Relaxed structures from a DFT study of these cases:
- the reaction Ga* + F* + CH3SH(g) → Ga(SCH3)* + HF(g) at a top Ga atom (originally bonded to 3 F and 2 O) on fluorinated β-Ga2O3(010), with 11.6 F per nm²
- the reaction Ga(SCH3)* + 2 F* → Ga vacancy + GaF2(SCH3)(g) at a top Ga atom (originally bonded to 3 F and 2 O) on fluorinated β-Ga2O3(010), with 11.6 F per nm²
- the reaction Ga* + 3 F* → Ga vacancy + GaF3(g) at a top Ga atom (originally bonded to 3 F and 2 O) on fluorinated β-Ga2O3(010), with 11.6 F per nm²
- the reaction Ga* + 3 F* + CH3SH(g) → Ga vacancy + GaF2(SCH3)(g) + HF(g) at a top Ga atom (originally bonded to 3 F and 2 O) on fluorinated β-Ga2O3(010), with 11.6 F per nm²
- the vacancy left by removing a top Ga atom (originally bonded to 3 F and 2 O) and 3 F on fluorinated β-Ga2O3(010), with 11.6 F per nm²
- a top Ga atom (originally bonded to 3 F and 2 O) carrying 1 SCH3 (the surface has 1 F fewer) on fluorinated β-Ga2O3(010), with 11.6 F per nm²

They can include metastable forms and reference structures, such as a clean host or a free molecule. Learned potentials proposed many of the starting structures, and made any amorphous part.

A slab (1 C, 31 F, 48 Ga, 3 H, 56 O and 1 S atoms), relaxed in r2SCAN+rVV10 with the first 48 atoms held:
140
Lattice="11.595 0 0 -2.9132 11.8541 0 0 0 30" pbc="T T F"
F 0.421 1.846 6.002
F 6.207 1.847 6.006
F 2.45 10.017 6.001
F 8.243 10.016 6
F 1.438 5.93 6.186
F 7.235 5.929 6.186
F 4.337 5.929 6.371
F 10.134 5.93 6.371
Ga 0.072 5.023 7.224
Ga 5.868 5.022 7.224
Ga 2.802 6.839 7.224
Ga 8.6 6.838 7.224
F 1.545 0.019 7.572
F 7.342 0.02 7.572
Ga 1.18 1.976 7.566
Ga 6.975 1.976 7.567
O 1.456 3.825 7.609
F 4.438 3.794 7.647
O 7.253 3.825 7.608
F 10.237 3.793 7.646
O 1.418 8.035 7.608
O 7.216 8.034 7.609
F -1.565 8.067 7.646
F 4.232 8.066 7.645
Ga 1.692 9.885 7.566
Ga 7.489 9.884 7.566
F 1.327 11.842 7.574
F 7.126 11.844 7.573
O 0.003 5.939 8.832
O 2.871 5.923 8.832
O 5.801 5.938 8.832
O 8.669 5.922 8.832
O 2.711 2.022 8.922
O 8.508 2.022 8.923
Ga 2.882 4.02 8.894
Ga 8.68 4.019 8.893
Ga -0.009 7.841 8.893
Ga 5.79 7.84 8.894
O 0.161 9.838 8.921
O 5.959 9.839 8.92
Ga 4.268 1.071 9.055
Ga 10.066 1.071 9.054
O 0.104 1.823 9.086
O 5.9 1.823 9.087
O 2.77 10.037 9.085
O 8.567 10.038 9.085
Ga -1.396 10.79 9.053
Ga 4.402 10.79 9.053
Ga -0.034 4.85 10.322
Ga 5.765 4.85 10.324
Ga 2.906 7.011 10.322
Ga 8.705 7.011 10.322
O 4.159 3.971 10.375
O 9.955 3.971 10.374
O -1.285 7.89 10.374
O 4.512 7.89 10.373
O 7.335 3.847 10.472
O 1.54 3.85 10.47
O 1.335 8.014 10.47
O 7.13 8.011 10.468
O 4.261 0.067 10.595
O 10.065 0.059 10.586
Ga 1.343 1.86 10.559
Ga 7.139 1.852 10.563
Ga 1.531 10.009 10.559
Ga 7.327 10.002 10.559
O -1.394 11.802 10.584
O 4.41 11.794 10.593
Ga 2.991 4.076 11.892
Ga 8.782 4.075 11.892
O 0.064 5.872 11.863
O 5.86 5.87 11.869
O 2.81 5.988 11.864
O 8.606 5.989 11.863
Ga -0.114 7.786 11.892
Ga 5.683 7.783 11.89
O 2.792 2.086 11.988
O 8.589 2.084 11.982
O 0.08 9.776 11.981
O 5.879 9.775 11.987
Ga 10.162 1.084 12.124
O 5.975 1.947 12.083
O 0.17 1.971 12.076
O 2.696 9.915 12.076
O 8.501 9.886 12.075
Ga -1.493 10.776 12.12
Ga 4.308 10.782 12.148
Ga 4.364 1.079 12.15
O 4.228 4.107 13.375
O 10.022 4.114 13.368
Ga 0.06 4.859 13.395
Ga 5.859 4.862 13.406
Ga 2.809 7.002 13.395
Ga 8.608 6.998 13.397
O -1.353 7.747 13.376
O 4.44 7.753 13.363
O 1.621 3.914 13.53
O 7.416 3.915 13.533
O 1.252 7.95 13.524
O 7.048 7.944 13.528
O 1.449 0.007 13.608
Ga 1.45 1.91 13.552
Ga 7.249 1.902 13.566
Ga 7.22 9.947 13.551
Ga 1.423 9.963 13.556
O 7.225 11.85 13.61
O 4.304 0.01 13.653
O 4.366 11.851 13.653
F 5.728 2.104 14.798
O 8.679 2.104 14.843
F -0.094 2.161 14.807
F 2.965 9.727 14.77
F 8.768 9.689 14.81
O -0.001 9.759 14.845
O 2.854 2.112 14.858
Ga 3.138 3.96 14.884
Ga 8.94 3.953 14.882
F 0.087 5.939 14.877
F 2.785 5.923 14.88
F 8.582 5.923 14.883
F 5.874 5.952 14.891
Ga -0.258 7.903 14.878
Ga 5.513 7.903 14.88
O 5.816 9.743 14.857
Ga 10.091 0.926 15.215
Ga -1.423 10.932 15.212
Ga 4.19 0.906 15.292
Ga 4.473 10.95 15.283
F 11.593 -0.001 16.065
F 2.704 0 16.311
F 5.967 11.847 16.296
F 4.712 7.808 16.435
F 3.886 4.094 16.456
F 9.674 4.101 16.459
F -0.881 7.778 16.505
S 5.817 0.073 16.774
H 1.617 9.862 16.865
C 2.149 10.476 17.583
H 2.951 9.911 18.053
H 1.466 10.859 18.336

A slab (1 C, 31 F, 48 Ga, 3 H, 56 O and 1 S atoms), relaxed in r2SCAN+rVV10 with the first 48 atoms held:
140
Lattice="11.595 0 0 -2.9132 11.8541 0 0 0 30" pbc="T T F"
F 0.421 1.846 6.002
F 6.207 1.847 6.006
F 2.45 10.017 6.001
F 8.243 10.016 6
F 1.438 5.93 6.186
F 7.235 5.929 6.186
F 4.337 5.929 6.371
F 10.134 5.93 6.371
Ga 0.072 5.023 7.224
Ga 5.868 5.022 7.224
Ga 2.802 6.839 7.224
Ga 8.6 6.838 7.224
F 1.545 0.019 7.572
F 7.342 0.02 7.572
Ga 1.18 1.976 7.566
Ga 6.975 1.976 7.567
O 1.456 3.825 7.609
F 4.438 3.794 7.647
O 7.253 3.825 7.608
F 10.237 3.793 7.646
O 1.418 8.035 7.608
O 7.216 8.034 7.609
F -1.565 8.067 7.646
F 4.232 8.066 7.645
Ga 1.692 9.885 7.566
Ga 7.489 9.884 7.566
F 1.327 11.842 7.574
F 7.126 11.844 7.573
O 0.003 5.939 8.832
O 2.871 5.923 8.832
O 5.801 5.938 8.832
O 8.669 5.922 8.832
O 2.711 2.022 8.922
O 8.508 2.022 8.923
Ga 2.882 4.02 8.894
Ga 8.68 4.019 8.893
Ga -0.009 7.841 8.893
Ga 5.79 7.84 8.894
O 0.161 9.838 8.921
O 5.959 9.839 8.92
Ga 4.268 1.071 9.055
Ga 10.066 1.071 9.054
O 0.104 1.823 9.086
O 5.9 1.823 9.087
O 2.77 10.037 9.085
O 8.567 10.038 9.085
Ga -1.396 10.79 9.053
Ga 4.402 10.79 9.053
Ga 5.762 4.849 10.322
Ga -0.034 4.851 10.323
Ga 2.908 7.011 10.323
Ga 8.708 7.009 10.324
O 4.157 3.969 10.376
O 9.955 3.972 10.374
O -1.284 7.892 10.375
O 4.514 7.889 10.374
O 1.537 3.848 10.469
O 7.335 3.849 10.471
O 1.336 8.013 10.468
O 7.135 8.011 10.47
O 4.266 0.066 10.594
O 10.061 0.058 10.586
Ga 1.343 1.853 10.558
Ga 7.136 1.859 10.564
Ga 1.531 10.007 10.559
Ga 7.334 10.001 10.563
O -1.393 11.793 10.594
O 4.407 11.802 10.585
Ga 2.982 4.073 11.891
Ga 8.784 4.076 11.891
O 0.061 5.876 11.863
O 5.863 5.87 11.864
O 2.813 5.986 11.864
O 8.609 5.99 11.869
Ga -0.108 7.789 11.891
Ga 5.688 7.784 11.89
O 2.786 2.081 11.979
O 8.586 2.089 11.983
O 0.089 9.779 11.982
O 5.883 9.771 11.982
Ga 4.359 1.084 12.144
Ga 10.154 1.08 12.126
O 0.167 1.956 12.072
O 5.965 1.967 12.087
O 2.709 9.9 12.07
O 8.502 9.895 12.087
Ga -1.486 10.775 12.144
Ga 4.314 10.78 12.126
O 4.222 4.107 13.377
O 10.019 4.117 13.369
Ga 0.055 4.871 13.4
Ga 5.853 4.862 13.397
Ga 2.822 6.995 13.399
Ga 8.623 7.001 13.403
O 4.458 7.737 13.371
O -1.344 7.763 13.375
O 1.609 3.915 13.521
O 7.406 3.909 13.537
O 1.265 7.944 13.52
O 7.066 7.948 13.538
O 4.346 0.005 13.641
O 7.272 0.007 13.615
O 10.112 0 13.616
Ga 1.43 1.899 13.55
Ga 7.237 1.907 13.564
Ga 1.449 9.954 13.555
Ga 7.226 9.953 13.56
O -1.475 11.848 13.647
O 2.854 2.091 14.814
F 5.674 2.129 14.845
F -0.111 2.152 14.795
F 2.998 9.697 14.779
O 5.815 9.744 14.847
F 8.782 9.73 14.843
O 0.041 9.776 14.84
O 8.651 2.117 14.85
Ga 3.117 3.943 14.87
Ga 8.939 3.961 14.883
F 2.797 5.913 14.881
F 5.885 5.932 14.887
F 8.586 5.918 14.886
F 0.09 5.953 14.881
Ga -0.245 7.926 14.879
Ga 5.539 7.898 14.885
Ga 10.021 0.917 15.229
Ga 4.437 10.938 15.228
Ga 4.265 0.902 15.267
Ga -1.409 10.94 15.273
F 11.427 0.04 16.122
F 3.026 11.819 16.102
F 8.686 0.003 16.277
F 9.702 4.083 16.45
F 3.728 4.038 16.508
F -0.984 7.8 16.456
F 4.804 7.76 16.462
S 0.002 11.765 16.932
H 1.532 1.91 16.966
C 2.109 1.356 17.698
H 2.885 1.989 18.122
H 1.465 0.965 18.482

A molecule (1 C, 2 F, 1 Ga, 3 H and 1 S atoms), relaxed in r2SCAN+rVV10:
8
pbc="F F F"
Ga -0.012 0.069 -1.65
F 0.269 0.484 -3.306
F -1.109 -1.263 -1.441
S 0.857 1.05 0.043
C 0.1 0.049 1.379
H 0.452 -0.978 1.343
H 0.428 0.512 2.307
H -0.984 0.077 1.325
